Relaxed surfaces of RuO2 (P42/mnm)

Miller indices refer to the conventional cell with roughly a = 4.5 Å, c = 3.1 Å. A slab's termination, or an adsorbate's site, needn't be the most stable one. Unless it was free, the lattice is the bulk crystal's, which may come from another functional.

A (001) slab (20 O and 10 Ru atoms), relaxed in PBEsol:
30
Lattice="4.465 0 0 0 4.465 0 0 0 28.337" pbc="T T F"
O 1.287 1.287 7.288
O 3.178 3.178 7.288
Ru 0 0 7.356
Ru 2.233 2.233 8.637
O 3.593 0.872 8.796
O 0.872 3.593 8.796
Ru 0 0 10.34
O 1.374 1.374 10.287
O 3.091 3.091 10.287
Ru 2.233 2.233 11.827
O 3.6 0.866 11.856
O 0.866 3.6 11.856
Ru 0 0 13.409
O 1.368 1.368 13.383
O 3.097 3.097 13.383
Ru 2.233 2.233 14.928
O 3.6 0.865 14.954
O 0.865 3.6 14.954
Ru 0 0 16.51
O 1.367 1.367 16.481
O 3.098 3.098 16.481
Ru 2.233 2.233 17.997
O 3.606 0.859 18.05
O 0.859 3.606 18.05
O 1.361 1.361 19.541
O 3.104 3.104 19.541
Ru 0 0 19.7
O 3.52 0.945 21.049
Ru 2.233 2.233 20.981
O 0.945 3.52 21.049

A (320) slab (36 O and 18 Ru atoms), relaxed in PBEsol with the first 21 atoms held:
54
Lattice="3.0927 0 0 0 16.0989 0 0 0 26.7283" pbc="T T F"
O 1.546 13.66 11.266
Ru 0 14.861 11.507
O 1.546 16.061 11.747
Ru 1.546 1.858 12.126
O 0 11.524 12.088
O 0 8.29 12.164
O 1.546 3.753 12.505
Ru 0 4.954 12.745
O 1.546 6.154 12.985
O 0 1.617 13.326
Ru 1.546 8.049 13.364
O 0 14.481 13.402
O 1.546 9.945 13.743
Ru 0 11.145 13.983
O 1.546 12.346 14.223
O 0 4.574 14.64
O 0 7.809 14.565
Ru 1.546 14.241 14.603
O 1.546 0.038 14.982
Ru 0 1.238 15.222
O 1.546 2.439 15.462
O 0 15.424 7.288
Ru 1.546 15.541 8.37
O 0 5.78 8.507
O 1.546 1.315 8.683
Ru 0 2.471 9.101
O 1.546 3.669 9.231
Ru 1.546 5.599 9.574
O 0 15.223 9.616
O 0 11.964 9.743
O 1.546 7.51 9.962
Ru 0 8.659 10.34
O 1.546 9.856 10.452
Ru 1.546 11.783 10.821
O 0 2.081 10.935
O 0 5.339 10.851
O 0 14.006 15.782
Ru 1.546 4.333 15.85
O 0 10.771 15.88
O 1.546 6.239 16.269
Ru 0 7.451 16.391
O 1.546 8.601 16.761
O 0 4.113 17.047
O 0 0.862 17.119
Ru 1.546 10.516 17.162
O 1.546 12.448 17.508
Ru 0 13.651 17.606
O 1.546 14.802 17.976
O 0 10.323 18.223
Ru 1.546 0.619 18.401
O 1.546 2.52 18.769
Ru 0 3.782 18.9
O 1.546 4.769 19.393
O 0 0.373 19.454

A (211) slab (28 O and 14 Ru atoms), relaxed in PBEsol:
42
Lattice="5.4315 0 0 1.9096 6.7669 0 0 0 25.5122" pbc="T T F"
O 1.894 2.052 7.184
Ru 0.963 0.496 7.735
O 4.816 1.504 7.693
Ru 1.921 3.746 7.849
O 4.372 6.21 7.985
O 1.711 5.687 8.125
O 5.701 3.857 8.84
O 3.066 3.504 9.282
Ru 5.54 5.754 9.331
Ru 4.634 2.333 9.392
O 0.798 1.203 9.553
O 3.512 0.866 9.944
O 3.996 5.751 10.58
O 6.689 5.436 10.917
Ru 1.925 0.872 11.089
Ru 2.862 4.263 11.081
O 4.466 3.108 11.228
O 1.737 2.78 11.588
O 0.316 0.888 12.241
O 3.027 0.555 12.631
Ru 5.58 2.785 12.756
Ru 6.535 6.168 12.756
O 2.702 5.014 12.881
O 5.413 4.682 13.271
O 3.992 2.789 13.924
O 1.263 2.462 14.284
Ru 2.866 1.306 14.432
Ru 3.804 4.698 14.423
O 4.471 0.133 14.595
O 3.643 6.585 14.932
O 2.217 4.704 15.568
O 4.931 4.367 15.959
Ru 1.095 3.237 16.121
O 2.663 2.066 16.231
Ru 2.098 6.583 16.182
O 5.459 1.713 16.672
O 5.928 6.65 17.387
O 3.267 6.126 17.527
Ru 3.808 1.823 17.663
O 6.345 4.066 17.82
Ru 4.766 5.073 17.777
O 3.835 3.518 18.328

A (310) slab (32 O and 16 Ru atoms), relaxed in PBEsol with the first 20 atoms held:
48
Lattice="3.0927 0 0 0 14.1197 0 0 0 27.3585" pbc="T T F"
O 0 0.548 11.446
O 1.546 12.391 11.677
O 1.546 5.965 11.993
O 0 3.688 12.224
Ru 1.546 0 12.541
Ru 0 7.06 12.541
O 0 10.431 12.858
O 1.546 8.155 13.089
O 1.546 1.729 13.405
O 0 13.572 13.636
Ru 0 2.824 13.953
Ru 1.546 9.884 13.953
O 0 6.195 14.27
O 1.546 3.919 14.501
O 1.546 11.613 14.817
O 0 9.336 15.048
Ru 1.546 5.648 15.365
Ru 0 12.708 15.365
O 0 1.96 15.682
O 1.546 13.803 15.913
O 0 12.95 7.195
Ru 1.546 12.778 8.268
O 0 8.718 8.621
O 1.546 0.38 9.067
O 0 12.134 9.386
Ru 1.546 8.526 9.698
Ru 0 1.386 9.774
O 0 4.718 10.075
O 1.546 2.508 10.214
O 1.546 10.204 10.564
O 0 7.885 10.803
Ru 1.546 4.274 11.076
Ru 0 11.29 11.118
O 1.546 7.374 16.275
O 0 5.113 16.463
Ru 0 8.513 16.712
Ru 1.546 1.407 16.785
O 0 11.84 17.093
O 1.546 9.524 17.371
O 1.546 3.117 17.686
O 0 0.874 17.88
Ru 0 4.304 18.162
Ru 1.546 11.267 18.266
O 1.546 5.12 18.898
O 1.546 13.007 19.117
O 0 10.771 19.226
Ru 0 0.067 19.582
O 1.546 0.883 20.322
